Relaxed structures from a DFT study of an O vacancy near the interface of amorphous Al2O3 on amorphous In3GaZn2O8

They can include metastable forms and reference structures, such as a clean host or a free molecule. Learned potentials proposed many of the starting structures, and made any amorphous part.

A periodic cell (Al52Ga10In30O157Zn20, charge +2), relaxed in HSE06:
269
Lattice="11 0 0 0 11 0 0 0 26.1985" pbc="T T T"
O 0.331 10.17 0.129
In 8.236 3.531 0.261
O 7.455 9.465 0.285
In 2.561 3.798 0.611
Zn 3.536 0.38 0.704
O 5.506 7.179 0.679
Zn 6.783 0.205 0.829
O 9.159 5.186 0.998
O 5.935 3.197 1.15
Ga 5.716 5.286 1.062
In 3.404 7.47 1.081
O 1.296 7.859 1.121
In 9.309 9.184 1.131
In 10.896 6.285 1.201
Zn 10.869 2.364 1.411
O 3.834 5.252 1.477
O 3.313 9.694 1.623
O 9.036 2.303 1.703
Zn 1.362 9.809 1.885
O 3.41 1.964 1.964
O 1.211 3.485 2.37
O 9.371 7.54 2.431
O 5.798 0.115 2.549
O 0.78 0.758 2.458
O 8.829 10.547 2.644
Zn 8.464 5.649 2.723
In 5.386 2.192 2.835
O 6.492 5.661 2.812
Ga 2.018 1.948 3.162
O 3.712 7.41 3.246
O 0.48 6.286 3.284
In 4.531 9.44 3.303
Ga 10.352 0.07 3.522
Zn 4.197 5.278 3.478
Zn 8.838 2.668 3.561
O 0.27 9.444 3.594
O 7.133 1.913 4.025
O 9.419 4.449 4.044
Ga 10.344 7.703 4.051
O 6.332 8.824 4.069
Zn 2.104 7.014 4.219
O 4.792 3.581 4.291
In 0.615 4.399 4.256
In 7.354 10.644 4.264
O 10.004 1.44 4.63
In 6.662 6.894 4.657
O 3.328 10.329 4.739
O 2.64 5.217 4.76
O 1.84 2.454 4.889
O 8.818 7.217 5.144
Zn 1.565 9.609 5.173
O 0.741 7.792 5.449
In 6.352 2.82 5.719
O 7.001 5.03 5.724
O 8.946 10.068 5.735
O 6.378 0.318 6.038
Zn 4.362 0.269 6.074
In 3.207 3.776 6.087
In 9.081 4.926 6.124
O 0.186 4.82 6.245
O 5.214 6.944 6.239
In 9.273 0.974 6.57
Zn 1.291 1.507 6.571
O 4.525 2.196 6.55
O 8.17 2.889 6.777
O 1.207 10.56 6.793
Zn 0.585 6.545 7.004
In 8.882 8.39 7.046
Zn 5.944 5.442 7.318
O 10.711 2.012 7.489
In 4.196 8.127 7.47
O 2.203 2.845 7.702
O 9.552 6.428 7.651
O 4.366 10.175 7.743
O 2.038 7.726 7.877
O 4.293 4.673 8.041
In 6.502 10.741 8.099
O 7.157 8.679 8.164
Ga 1.097 9.405 8.174
O 8.449 0.48 8.46
In 4.05 2.531 8.673
O 10.343 8.965 8.658
O 6.02 1.738 8.867
In 7.836 2.796 8.888
O 6.93 4.836 8.921
In 0.437 3.002 9.111
Zn 8.736 5.614 9.261
O 4.529 8.034 9.518
O 9.515 3.846 9.688
O 1.877 9.623 9.835
Zn 2.305 7.497 9.906
O 3.289 1.077 9.976
In 4.006 10.131 9.981
In 4.922 5.176 10.079
In 6.667 8.254 10.221
In 9.266 0.147 10.319
O 10.907 1.319 10.346
Ga 10.233 8.04 10.316
O 6.129 10.326 10.259
O 1.864 3.73 10.386
O 8.583 7.19 10.437
Zn 1.534 0.416 10.667
O 4.661 3.226 10.682
O 0.583 6.891 10.657
Zn 5.984 1.609 10.917
O 7.983 1.735 10.891
O 3.259 6.255 11.06
O 6.076 6.424 11.249
O 9.88 9.507 11.48
Ga 3.031 2.742 11.554
In 9.264 2.971 11.912
In 1.476 5.276 11.868
O 3.734 9.531 12.057
Zn 7.944 6.325 12.172
O 2.114 1.298 12.308
In 4.507 7.451 12.295
O 10.876 4.013 12.446
O 7.98 4.49 12.626
O 6.279 8.615 12.556
O 5.327 1.257 12.693
O 2.937 4.055 12.844
Zn 5.485 10.37 12.838
O 10.033 1.389 13.284
Ga 9.93 8.966 13.293
O 8.684 7.598 13.472
Ga 0.86 1.437 13.606
O 0.62 8.359 13.72
In 2.454 9.433 13.675
O 0.943 5.651 14.035
O 3.441 7.529 14.001
Ga 5.895 2.076 14.206
Al 10.975 4.224 14.179
O 5.697 3.911 14.265
Al 7.546 4.203 14.312
Zn 3.847 4.465 14.388
O 7.711 2.4 14.47
In 7.113 8.485 14.552
O 1.325 10.937 14.564
O 6.314 10.4 14.668
O 0.917 2.863 14.757
O 9.412 9.935 14.799
O 9.445 4.501 15.025
Al 0.74 7.08 14.953
In 9.153 1.082 15.216
O 7.285 5.704 15.355
O 3.048 9.372 15.728
O 10.19 7.252 15.842
O 5.238 1.568 15.911
O 4.04 5.765 15.91
Al 3.636 7.626 15.856
O 5.618 7.673 15.917
Al 8.967 5.962 15.966
O 1.914 6.886 16.22
Al 6.13 0.054 16.271
O 2.993 3.527 16.285
Al 9.746 8.96 16.285
Al 1.802 10.517 16.269
Al 5.763 5.844 16.384
Al 1.202 2.643 16.526
O 8.061 8.474 16.593
O 10.361 2.069 16.707
Al 2.365 5.194 16.693
O 7.805 0.406 16.774
O 2.026 1.136 16.878
Al 4.527 2.865 16.945
O 0.259 9.72 16.928
O 0.619 4.322 17.051
O 5.724 4.178 17.224
Al 9.755 3.583 17.426
O 5.481 9.85 17.381
O 8.872 5.162 17.539
Al 6.523 8.282 17.468
O 8.021 2.891 17.846
O 3.841 7.76 17.85
O 6.606 6.416 17.956
Al 7.248 4.464 18.119
O 2.558 10.257 18.211
Al 7.887 1.231 18.332
Al 4.063 9.416 18.319
O 4.17 2.023 18.43
O 2.513 5.319 18.445
Al 2.503 1.134 18.699
Al 0.797 9.628 18.665
O 1.391 2.584 18.79
Al 2.673 6.983 18.918
Al 1.072 4.39 19.075
O 6.44 0.623 19.176
O 10.163 3.513 19.227
O 1.287 8.009 19.154
O 6.793 8.569 19.229
O 10.121 9.107 19.277
O 9.294 0.896 19.361
Al 10.854 1.865 19.53
O 0.003 5.76 19.499
O 0.757 0.223 19.553
Al 7.182 6.843 19.674
Al 5.021 1.559 19.933
O 7.462 4.762 19.881
Al 10.63 7.458 19.917
Al 9.397 5.067 20.007
O 8.886 6.833 20.046
O 4.498 9.402 20.121
Al 6.344 10.023 20.27
Al 9.437 10.368 20.252
O 3.316 0.899 20.39
O 3.4 6.819 20.514
O 5.826 2.886 20.928
O 1.817 4.331 20.876
O 5.893 6.436 20.851
O 7.931 10.221 21.071
Al 4.778 7.809 21.249
O 0.404 1.929 21.272
Al 6.066 4.692 21.283
Al 0.91 0.214 21.444
O 5.521 0.402 21.399
Al 3.746 10.502 21.473
Al 2.908 5.531 21.598
O 0.111 7.457 21.633
O 2.034 9.853 21.553
O 9.724 4.712 21.736
O 10.37 10.428 21.725
O 6.112 8.807 21.95
Al 1.348 3.127 22.067
Al 6.366 1.762 22.239
O 4.324 4.629 22.201
Al 1.665 8.18 22.372
Al 0.116 5.801 22.556
O 3.597 8.301 22.56
Al 7.516 9.526 22.627
O 8.058 2.184 22.689
O 7.102 4.819 22.812
O 1.894 6.351 22.773
Al 8.658 3.91 22.89
O 2.744 2.441 22.966
O 0.67 4.104 23.313
O 3.917 10.926 23.306
O 0.969 0.448 23.427
Al 10.397 9.986 23.401
Al 4.088 3.45 23.501
O 8.937 8.868 23.456
O 6.986 10.981 23.629
O 5.516 2.403 23.682
O 0.692 8.828 23.85
Al 2.602 0.914 23.857
O 10.142 6.018 24.016
O 4.97 6.438 24.14
Al 8.277 1.21 24.2
Al 6.511 5.743 24.226
Al 4.073 7.887 24.184
Al 5.335 10.754 24.345
O 9.737 0.291 24.507
O 9.223 3.591 24.543
Al 9.245 7.406 24.46
O 7.534 7.086 24.85
O 5.31 9.065 24.823
Al 10.932 4.082 24.888
Al 0.439 0.704 25.253
O 3.959 3.422 25.294
O 2.752 8.045 25.321
O 2.269 0.826 25.544
O 7.387 1.773 25.623
Al 5.628 2.594 25.587
O 6.512 4.609 25.588
Al 0.984 8.536 25.603
O 0.248 2.424 25.721
O 5.144 0.749 25.82
Al 6.476 8.173 25.817
O 10.177 7.883 25.89
O 0.939 4.946 26.111

A periodic cell (Al52Ga10In30O157Zn20, charge +2), relaxed in HSE06:
269
Lattice="11 0 0 0 11 0 0 0 26.1985" pbc="T T T"
O 0.196 10.09 0.162
In 8.215 3.514 0.323
O 7.431 9.489 0.259
Zn 6.779 0.259 0.718
Zn 3.52 0.392 0.653
O 5.453 7.226 0.699
In 2.554 3.786 0.75
O 9.027 5.205 1.035
Ga 5.677 5.334 1.068
In 3.354 7.499 1.117
O 1.225 7.816 1.115
In 9.287 9.14 1.057
O 5.917 3.268 1.175
In 10.821 6.224 1.189
Zn 10.969 2.314 1.515
O 3.802 5.309 1.544
O 3.253 9.708 1.569
O 9.108 2.266 1.709
O 3.379 1.962 1.913
Zn 1.313 9.738 1.908
O 5.793 0.17 2.436
O 1.269 3.406 2.442
O 9.292 7.516 2.383
O 0.815 0.684 2.503
O 8.771 10.5 2.619
In 5.287 2.237 2.821
Zn 8.363 5.634 2.775
O 6.387 5.745 2.863
O 0.427 6.253 3.267
O 3.607 7.583 3.308
In 4.405 9.617 3.288
Ga 10.306 0.061 3.437
Ga 2.231 1.59 3.36
Zn 8.827 2.676 3.548
Zn 4.189 5.33 3.541
O 0.156 9.377 3.576
O 7.049 2.008 3.95
O 9.392 4.449 4.036
Ga 10.241 7.622 4.007
In 7.235 10.797 4.051
In 0.649 4.35 4.229
Zn 2.018 7.067 4.245
O 6.153 8.999 4.21
O 3.344 0.181 4.255
O 4.733 3.593 4.343
O 9.872 1.35 4.613
In 6.608 7.005 4.673
O 2.633 5.277 4.803
O 1.796 2.47 4.919
O 8.712 7.258 5.126
O 0.586 7.678 5.473
Zn 0.554 9.624 5.525
In 6.372 2.825 5.728
O 6.985 5.031 5.696
O 9.68 9.91 6.027
Zn 3.769 0.302 6.133
O 7.087 0.379 6.066
In 3.234 3.753 6.062
In 9.063 4.883 6.115
O 0.17 4.728 6.231
O 5.195 6.901 6.23
Zn 1.211 1.554 6.546
O 4.555 2.087 6.538
In 9.152 0.905 6.576
O 8.187 2.952 6.811
O 1.653 10.534 6.803
Zn 0.597 6.439 7.012
In 8.971 8.318 7.127
Zn 5.975 5.41 7.306
In 4.187 8.104 7.434
O 4.486 10.158 7.512
O 10.683 1.83 7.558
O 2.204 2.837 7.694
O 9.573 6.359 7.657
O 2.064 7.686 7.866
O 4.327 4.625 8.021
In 6.524 10.741 8.043
O 7.207 8.67 8.14
Ga 1.2 9.397 8.211
O 8.447 0.476 8.551
In 4.067 2.512 8.654
O 10.464 8.936 8.712
O 6.035 1.727 8.859
In 7.865 2.766 8.908
O 6.939 4.829 8.945
In 0.442 2.957 9.111
Zn 8.755 5.589 9.288
O 4.555 8.063 9.468
O 9.54 3.824 9.704
O 3.303 1.004 9.869
Zn 2.35 7.458 9.899
O 1.95 9.587 9.873
In 4.056 10.105 10.001
In 4.971 5.147 10.074
In 6.708 8.25 10.189
O 6.152 10.31 10.219
In 9.292 0.163 10.378
O 10.951 1.309 10.396
O 1.851 3.739 10.396
O 8.634 7.194 10.436
Ga 10.293 8.047 10.364
Zn 1.589 0.417 10.662
O 4.65 3.199 10.678
O 0.635 6.89 10.702
Zn 5.996 1.589 10.908
O 7.99 1.751 10.936
O 3.317 6.238 11.047
O 6.112 6.439 11.224
O 9.909 9.51 11.516
Ga 3.029 2.804 11.575
In 9.268 2.988 11.95
In 1.477 5.294 11.894
O 3.772 9.525 12.068
Zn 7.968 6.356 12.182
O 2.165 1.328 12.295
In 4.546 7.439 12.303
O 10.876 4.034 12.486
O 6.31 8.615 12.562
O 5.352 1.249 12.688
O 8.003 4.526 12.657
O 2.953 4.107 12.858
Zn 5.5 10.364 12.864
O 10.055 1.383 13.279
Ga 9.946 8.979 13.325
O 8.705 7.605 13.497
Ga 0.886 1.446 13.588
O 0.633 8.363 13.738
In 2.472 9.42 13.671
O 3.461 7.524 13.998
O 0.946 5.665 14.066
Ga 5.913 2.08 14.198
Al 10.985 4.235 14.223
O 5.704 3.915 14.258
Al 7.543 4.218 14.33
Zn 3.855 4.472 14.42
O 7.731 2.413 14.455
O 1.355 10.944 14.537
In 7.129 8.496 14.567
O 6.324 10.409 14.678
O 0.937 2.862 14.751
O 9.414 9.946 14.82
Al 0.74 7.095 14.98
O 9.458 4.496 15.102
In 9.17 1.092 15.216
O 7.29 5.72 15.367
O 3.067 9.383 15.719
O 5.251 1.585 15.905
O 4.045 5.786 15.922
O 10.195 7.274 15.868
Al 3.645 7.64 15.862
O 5.622 7.693 15.92
Al 8.962 5.995 15.996
O 1.925 6.913 16.233
Al 6.135 0.071 16.279
O 3.008 3.55 16.272
Al 9.748 8.981 16.315
Al 1.823 10.535 16.253
Al 5.763 5.87 16.396
Al 1.215 2.658 16.526
O 8.063 8.479 16.607
O 10.373 2.082 16.696
Al 2.364 5.212 16.697
O 7.812 0.422 16.769
O 2.05 1.154 16.855
Al 4.536 2.884 16.937
O 0.277 9.745 16.908
O 0.63 4.35 17.004
O 5.726 4.199 17.217
Al 9.754 3.617 17.365
O 5.48 9.867 17.384
Al 6.518 8.3 17.48
O 8.87 5.201 17.571
O 8.021 2.923 17.809
O 3.843 7.774 17.862
O 6.592 6.442 17.962
Al 7.24 4.485 18.123
O 2.564 10.281 18.198
Al 7.882 1.267 18.317
Al 4.06 9.433 18.322
O 4.173 2.056 18.423
O 2.507 5.332 18.449
Al 0.801 9.656 18.646
Al 2.511 1.161 18.683
O 1.394 2.609 18.752
Al 2.662 7 18.925
Al 1.058 4.41 19.07
O 1.283 8.041 19.146
O 6.43 0.667 19.153
O 10.177 3.537 19.164
O 6.774 8.593 19.24
O 10.102 9.132 19.22
O 9.287 0.919 19.337
O 10.997 5.798 19.445
O 0.752 0.248 19.523
Al 10.846 1.888 19.494
Al 7.164 6.862 19.687
Al 5.021 1.612 19.937
O 7.441 4.798 19.876
Al 9.388 5.087 19.936
Al 10.613 7.486 19.883
O 8.875 6.857 20.024
O 4.48 9.436 20.123
Al 9.408 10.381 20.213
Al 6.319 10.068 20.259
O 3.304 0.947 20.374
O 3.365 6.84 20.535
O 5.805 2.941 20.936
O 1.771 4.357 20.892
O 5.871 6.473 20.869
O 7.908 10.254 21.049
O 0.387 1.946 21.239
Al 6.059 4.728 21.309
Al 4.748 7.841 21.272
Al 0.881 0.229 21.415
O 5.52 0.464 21.381
Al 3.731 10.559 21.445
O 2.024 9.883 21.537
O 9.77 4.669 21.628
Al 2.861 5.558 21.626
O 0.082 7.493 21.601
O 10.348 10.424 21.678
O 6.063 8.872 21.973
Al 1.281 3.152 22.076
O 4.276 4.663 22.241
Al 6.377 1.829 22.262
Al 1.627 8.2 22.359
Al 0.028 5.816 22.5
O 3.54 8.293 22.576
Al 7.471 9.618 22.624
O 8.047 2.333 22.7
O 7.098 4.906 22.828
O 1.798 6.354 22.788
O 2.668 2.465 23.009
Al 8.737 4.134 22.971
O 0.582 4.104 23.349
O 3.897 10.967 23.258
O 0.904 0.452 23.387
O 8.876 8.921 23.443
Al 10.349 10.011 23.361
Al 4.02 3.477 23.533
O 6.966 0.098 23.599
O 5.474 2.47 23.687
O 9.742 5.958 23.74
Al 2.541 0.889 23.826
O 0.642 8.846 23.838
Al 8.328 1.385 24.193
Al 6.451 5.783 24.237
O 4.913 6.482 24.179
Al 4.022 7.932 24.206
Al 5.312 10.826 24.306
Al 9.126 7.416 24.386
O 9.701 0.313 24.491
O 9.255 3.468 24.6
O 5.251 9.138 24.828
O 7.447 7.137 24.866
Al 10.994 3.825 24.955
Al 0.401 0.594 25.263
O 3.894 3.447 25.338
O 2.693 8.037 25.335
O 2.22 0.61 25.492
O 7.359 1.817 25.636
Al 5.596 2.674 25.582
O 6.466 4.625 25.58
Al 0.924 8.482 25.586
O 5.111 0.814 25.782
O 0.305 2.281 25.793
O 10.152 7.761 25.799
Al 6.403 8.223 25.817
O 0.856 4.846 26.142

A periodic cell (Al52Ga10In30O157Zn20, charge +1, net moment 1 μB), relaxed in HSE06:
269
Lattice="11 0 0 0 11 0 0 0 26.1985" pbc="T T T"
O 0.282 10.093 0.178
O 7.521 9.483 0.259
In 8.252 3.524 0.366
Zn 6.873 0.25 0.732
Zn 3.57 0.387 0.676
O 5.52 7.205 0.667
In 2.577 3.744 0.753
O 9.085 5.218 1.074
Ga 5.722 5.314 1.058
In 3.431 7.489 1.098
O 1.294 7.793 1.134
In 9.375 9.182 1.092
O 5.989 3.227 1.161
In 10.881 6.235 1.266
O 3.846 5.27 1.502
Zn 0.037 2.236 1.587
O 3.301 9.7 1.58
O 9.166 2.247 1.683
O 3.418 1.951 1.922
Zn 1.371 9.751 1.94
O 5.901 0.094 2.434
O 9.408 7.533 2.392
O 1.285 3.452 2.452
O 0.89 0.662 2.602
O 8.919 10.497 2.665
In 5.41 2.119 2.783
O 6.421 5.676 2.832
Zn 8.401 5.676 2.818
O 3.801 7.521 3.222
In 4.473 9.611 3.289
Ga 2.329 1.583 3.429
Zn 8.909 2.628 3.531
Zn 4.225 5.125 3.473
O 0.512 6.356 3.465
Ga 10.4 10.987 3.635
O 0.311 9.332 3.657
O 7.184 1.914 3.969
O 9.43 4.428 4.023
Ga 10.22 7.662 4.086
O 4.761 3.439 4.236
Zn 2.229 7.03 4.18
O 6.173 8.945 4.218
In 7.353 10.676 4.209
O 3.447 0.192 4.287
In 0.657 4.328 4.264
In 6.459 6.932 4.641
O 10.07 1.444 4.651
O 2.699 5.242 4.779
O 1.837 2.486 4.962
O 8.571 7.09 4.993
Zn 1.36 9.252 5.334
O 8.928 10.116 5.625
In 6.35 2.816 5.665
O 6.883 4.96 5.713
O 10.925 7.958 5.85
Zn 4.349 0.431 6.006
O 6.394 0.455 6.011
In 8.992 4.919 6.061
In 3.138 3.824 6.186
O 0.145 4.756 6.244
O 5.091 6.867 6.219
In 9.215 0.998 6.539
Zn 1.297 1.448 6.564
O 4.53 2.314 6.618
O 8.187 2.897 6.778
O 1.4 10.473 6.766
In 8.967 8.351 6.877
Zn 0.438 6.461 7.056
In 3.945 8.149 7.241
Zn 5.865 5.41 7.315
O 10.75 1.703 7.619
O 9.413 6.344 7.629
O 4.351 10.181 7.556
O 2.143 2.816 7.757
O 1.864 7.672 7.852
O 7.202 8.66 7.95
In 6.468 10.698 8.011
O 4.191 4.685 8.078
Ga 1.004 9.397 8.182
O 8.374 0.501 8.434
In 4.013 2.506 8.703
O 10.254 9.038 8.704
O 5.963 1.676 8.932
In 7.773 2.748 8.877
O 6.845 4.79 8.929
In 0.398 2.938 9.124
Zn 8.672 5.547 9.248
O 4.43 7.972 9.281
O 9.472 3.786 9.675
O 1.854 9.591 9.813
O 3.285 0.987 9.924
Zn 2.259 7.483 9.858
In 6.605 8.108 9.892
In 3.996 10.055 9.882
In 4.817 5.192 10.062
O 6.11 10.133 10.145
In 9.264 0.115 10.246
Ga 10.161 8.039 10.315
O 10.895 1.296 10.436
O 1.802 3.752 10.406
O 8.525 7.16 10.392
O 0.521 6.891 10.635
Zn 1.556 0.405 10.663
O 4.59 3.235 10.709
Zn 5.944 1.647 10.94
O 7.958 1.694 10.903
O 3.209 6.298 11.068
O 6.016 6.482 11.156
O 9.835 9.497 11.488
Ga 2.966 2.823 11.595
In 9.222 2.958 11.909
In 1.403 5.323 11.867
O 3.72 9.523 12.014
Zn 7.87 6.391 12.16
O 2.122 1.336 12.304
In 4.488 7.468 12.303
O 10.834 4.006 12.449
O 7.956 4.534 12.625
O 5.341 1.22 12.7
O 6.218 8.557 12.715
Zn 5.495 10.334 12.84
O 2.898 4.141 12.864
O 10.027 1.406 13.312
Ga 9.909 8.972 13.294
O 8.68 7.596 13.493
Ga 0.852 1.456 13.596
O 0.611 8.393 13.732
In 2.457 9.445 13.663
O 0.87 5.687 14.012
O 3.406 7.535 14.012
Ga 5.901 2.048 14.216
Al 10.948 4.232 14.177
O 5.677 3.89 14.255
Al 7.516 4.217 14.304
Zn 3.843 4.478 14.406
O 7.709 2.416 14.462
In 7.116 8.514 14.598
O 1.354 10.967 14.557
O 0.931 2.891 14.742
O 6.342 10.46 14.693
O 9.409 9.943 14.813
Al 0.73 7.104 14.952
O 9.436 4.498 15.061
In 9.147 1.092 15.221
O 7.27 5.71 15.366
O 3.054 9.391 15.729
O 5.246 1.588 15.937
O 4.04 5.786 15.924
O 10.186 7.271 15.856
Al 3.626 7.643 15.862
Al 8.958 5.982 15.965
O 5.61 7.695 15.955
O 1.906 6.894 16.216
Al 6.142 0.079 16.304
O 3.003 3.548 16.286
Al 9.752 8.979 16.3
Al 1.815 10.545 16.264
Al 5.758 5.875 16.407
Al 1.21 2.664 16.507
O 8.064 8.493 16.621
O 10.373 2.09 16.693
Al 2.365 5.212 16.709
O 7.822 0.427 16.795
O 2.036 1.164 16.881
O 0.273 9.744 16.925
Al 4.536 2.892 16.956
O 0.636 4.34 17.037
O 5.727 4.205 17.235
Al 9.763 3.613 17.392
O 5.485 9.869 17.404
O 8.878 5.196 17.549
Al 6.523 8.299 17.495
O 8.029 2.924 17.834
O 3.829 7.776 17.871
O 6.608 6.438 17.976
Al 7.253 4.494 18.125
O 2.569 10.289 18.216
Al 7.898 1.269 18.341
Al 4.062 9.432 18.334
O 4.183 2.064 18.449
O 2.519 5.334 18.462
Al 2.521 1.168 18.705
Al 0.81 9.656 18.663
O 1.409 2.61 18.809
Al 2.674 6.997 18.951
Al 1.072 4.408 19.085
O 6.446 0.661 19.166
O 10.184 3.537 19.189
O 1.299 8.041 19.165
O 6.792 8.585 19.253
O 10.123 9.13 19.257
O 9.306 0.927 19.362
Al 10.864 1.893 19.534
O 0.011 5.797 19.457
O 0.76 0.245 19.554
Al 7.187 6.856 19.699
O 7.471 4.797 19.884
Al 10.634 7.483 19.909
Al 5.043 1.605 19.958
Al 9.41 5.084 19.967
O 8.896 6.854 20.051
O 4.501 9.424 20.134
Al 9.444 10.391 20.24
Al 6.344 10.059 20.273
O 3.325 0.936 20.395
O 3.392 6.833 20.553
O 1.788 4.368 20.922
O 5.897 6.46 20.88
O 5.852 2.921 20.956
O 7.937 10.253 21.057
O 0.408 1.947 21.276
Al 6.095 4.712 21.325
Al 4.783 7.833 21.284
Al 0.911 0.23 21.445
O 5.545 0.448 21.389
Al 3.759 10.543 21.463
O 0.119 7.48 21.623
O 2.048 9.875 21.552
O 9.814 4.668 21.651
Al 2.897 5.553 21.65
O 10.373 10.432 21.713
O 6.107 8.863 21.976
Al 1.313 3.152 22.104
O 4.313 4.645 22.243
Al 6.435 1.793 22.281
Al 1.663 8.198 22.382
Al 0.073 5.807 22.53
O 3.581 8.304 22.583
Al 7.511 9.619 22.637
O 8.102 2.339 22.703
O 7.142 4.902 22.837
O 1.842 6.354 22.816
O 2.712 2.462 23.013
Al 8.78 4.135 22.993
O 3.942 10.957 23.274
O 0.958 0.452 23.405
O 0.622 4.099 23.385
Al 10.388 10.012 23.395
Al 4.071 3.462 23.543
O 8.916 8.923 23.464
O 7.009 0.115 23.586
O 5.523 2.453 23.693
Al 2.596 0.89 23.838
O 9.779 5.947 23.766
O 0.683 8.844 23.857
O 4.956 6.478 24.144
Al 8.42 1.439 24.218
Al 6.495 5.786 24.244
Al 4.083 7.938 24.21
Al 5.367 10.827 24.318
Al 9.182 7.417 24.415
O 9.762 0.324 24.521
O 9.301 3.431 24.617
O 5.324 9.133 24.827
O 7.498 7.133 24.865
Al 0.036 3.827 25
Al 0.468 0.601 25.289
O 3.943 3.426 25.34
O 2.751 8.046 25.335
O 2.284 0.619 25.502
O 7.414 1.814 25.641
Al 5.648 2.646 25.589
O 6.517 4.626 25.582
Al 0.978 8.473 25.608
O 5.167 0.798 25.797
O 0.383 2.287 25.836
O 10.209 7.774 25.819
Al 6.481 8.228 25.828
O 0.893 4.869 26.167
